Relaxed structures: LiTlBr2

In LiTlBr2, every Br atom was replaced by Cl or I. Each began in the structure of LiTlBr2, and the atoms and the lattice relaxed within its symmetry.

LiTlBr2 (Cmcm), relaxed in PBEsol (our DFT code):
{"group": "Cmcm", "cell": {"a": 4.234, "b": 14.612, "c": 7.408}, "sites": [["Br", "4a", 0, 0, 0], ["Br", "4c", 0, 0.2947, 0.25], ["Li", "4c", 0, 0.1155, 0.75], ["Tl", "4c", 0, 0.3791, 0.75]]}

LiTlBr2 (Cmcm), relaxed in LDA (GPAW):
{"group": "Cmcm", "cell": {"a": 4.173, "b": 14.353, "c": 7.194}, "sites": [["Br", "4a", 0, 0, 0], ["Br", "4c", 0, 0.2928, 0.25], ["Li", "4c", 0, 0.1174, 0.75], ["Tl", "4c", 0, 0.3798, 0.75]]}

LiTlBr2 (Cmcm), relaxed in r2SCAN+rVV10+SOC (our DFT code):
{"group": "Cmcm", "cell": {"a": 4.239, "b": 14.723, "c": 7.398}, "sites": [["Br", "4a", 0, 0, 0], ["Br", "4c", 0, 0.2967, 0.25], ["Li", "4c", 0, 0.1142, 0.75], ["Tl", "4c", 0, 0.3778, 0.75]]}

LiTlBr2 (Cmcm), relaxed in HSE06 (our DFT code):
{"group": "Cmcm", "cell": {"a": 4.3, "b": 14.95, "c": 7.639}, "sites": [["Br", "4a", 0, 0, 0], ["Br", "4c", 0, 0.3003, 0.25], ["Li", "4c", 0, 0.1111, 0.75], ["Tl", "4c", 0, 0.3765, 0.75]]}

LiTlCl2 (Cmcm), relaxed in PBEsol (our DFT code):
{"group": "Cmcm", "cell": {"a": 4.008, "b": 14.108, "c": 7.009}, "sites": [["Cl", "4a", 0, 0, 0], ["Cl", "4c", 0, 0.3034, 0.25], ["Li", "4c", 0, 0.1101, 0.75], ["Tl", "4c", 0, 0.3743, 0.75]]}

LiTlCl2 (Cmcm), relaxed in LDA (GPAW):
{"group": "Cmcm", "cell": {"a": 3.94, "b": 13.875, "c": 6.797}, "sites": [["Cl", "4a", 0, 0, 0], ["Cl", "4c", 0, 0.3013, 0.25], ["Li", "4c", 0, 0.1122, 0.75], ["Tl", "4c", 0, 0.375, 0.75]]}

LiTlCl2 (Cmcm), relaxed in r2SCAN+rVV10+SOC (our DFT code):
{"group": "Cmcm", "cell": {"a": 3.994, "b": 14.247, "c": 6.99}, "sites": [["Cl", "4a", 0, 0, 0], ["Cl", "4c", 0, 0.3054, 0.25], ["Li", "4c", 0, 0.1087, 0.75], ["Tl", "4c", 0, 0.3729, 0.75]]}

LiTlCl2 (Cmcm), relaxed in HSE06 (our DFT code):
{"group": "Cmcm", "cell": {"a": 4.074, "b": 14.406, "c": 7.204}, "sites": [["Cl", "4a", 0, 0, 0], ["Cl", "4c", 0, 0.3087, 0.25], ["Li", "4c", 0, 0.1062, 0.75], ["Tl", "4c", 0, 0.3724, 0.75]]}

LiTlI2 (Cmcm), unstable to distortion according to a learned potential, relaxed in PBEsol (our DFT code):
{"group": "Cmcm", "cell": {"a": 4.549, "b": 15.321, "c": 8.048}, "sites": [["I", "4a", 0, 0, 0], ["I", "4c", 0, 0.2832, 0.75], ["Li", "4c", 0, 0.1216, 0.25], ["Tl", "4c", 0, 0.3865, 0.25]]}

LiTlI2 (Cmcm), unstable to distortion according to a learned potential, relaxed in LDA (GPAW):
{"group": "Cmcm", "cell": {"a": 4.486, "b": 15.031, "c": 7.843}, "sites": [["I", "4a", 0, 0, 0], ["I", "4c", 0, 0.2815, 0.75], ["Li", "4c", 0, 0.1234, 0.25], ["Tl", "4c", 0, 0.3875, 0.25]]}

LiTlI2 (Cmcm), unstable to distortion according to a learned potential, relaxed in r2SCAN+rVV10+SOC (our DFT code):
{"group": "Cmcm", "cell": {"a": 4.581, "b": 15.423, "c": 8.071}, "sites": [["I", "4a", 0, 0, 0], ["I", "4c", 0, 0.2851, 0.75], ["Li", "4c", 0, 0.1207, 0.25], ["Tl", "4c", 0, 0.3853, 0.25]]}

LiTlI2 (Cmcm), unstable to distortion according to a learned potential, relaxed in HSE06 (our DFT code):
{"group": "Cmcm", "cell": {"a": 4.62, "b": 15.735, "c": 8.317}, "sites": [["I", "4a", 0, 0, 0], ["I", "4c", 0, 0.2893, 0.75], ["Li", "4c", 0, 0.1171, 0.25], ["Tl", "4c", 0, 0.3832, 0.25]]}

LiTlCl2 (Cmcm), held on the lattice of LiTlBr2, relaxed in r2SCAN (our DFT code):
{"group": "Cmcm", "cell": {"a": 4.277, "b": 14.876, "c": 7.534}, "sites": [["Cl", "4a", 0, 0, 0], ["Cl", "4c", 0, 0.3114, 0.25], ["Li", "4c", 0, 0.1064, 0.75], ["Tl", "4c", 0, 0.377, 0.75]]}

LiTlCl2 (Cmcm), held on the lattice of LiTlBr2, relaxed in PBEsol (our DFT code):
{"group": "Cmcm", "cell": {"a": 4.234, "b": 14.612, "c": 7.408}, "sites": [["Cl", "4a", 0, 0, 0], ["Cl", "4c", 0, 0.3071, 0.25], ["Li", "4c", 0, 0.109, 0.75], ["Tl", "4c", 0, 0.3776, 0.75]]}

LiTlCl2 (Cmcm), held on the lattice of LiTlBr2, relaxed in LDA (GPAW):
{"group": "Cmcm", "cell": {"a": 4.173, "b": 14.354, "c": 7.194}, "sites": [["Cl", "4a", 0, 0, 0], ["Cl", "4c", 0, 0.304, 0.25], ["Li", "4c", 0, 0.1112, 0.75], ["Tl", "4c", 0, 0.3777, 0.75]]}

LiTlCl2 (Cmcm), held on the lattice of LiTlBr2, relaxed in r2SCAN+rVV10+SOC (our DFT code):
{"group": "Cmcm", "cell": {"a": 4.239, "b": 14.723, "c": 7.398}, "sites": [["Cl", "4a", 0, 0, 0], ["Cl", "4c", 0, 0.3089, 0.25], ["Li", "4c", 0, 0.1078, 0.75], ["Tl", "4c", 0, 0.3764, 0.75]]}

LiTlCl2 (Cmcm), held on the lattice of LiTlBr2, relaxed in HSE06 (our DFT code):
{"group": "Cmcm", "cell": {"a": 4.3, "b": 14.952, "c": 7.639}, "sites": [["Cl", "4a", 0, 0, 0], ["Cl", "4c", 0, 0.3152, 0.25], ["Li", "4c", 0, 0.1049, 0.75], ["Tl", "4c", 0, 0.378, 0.75]]}
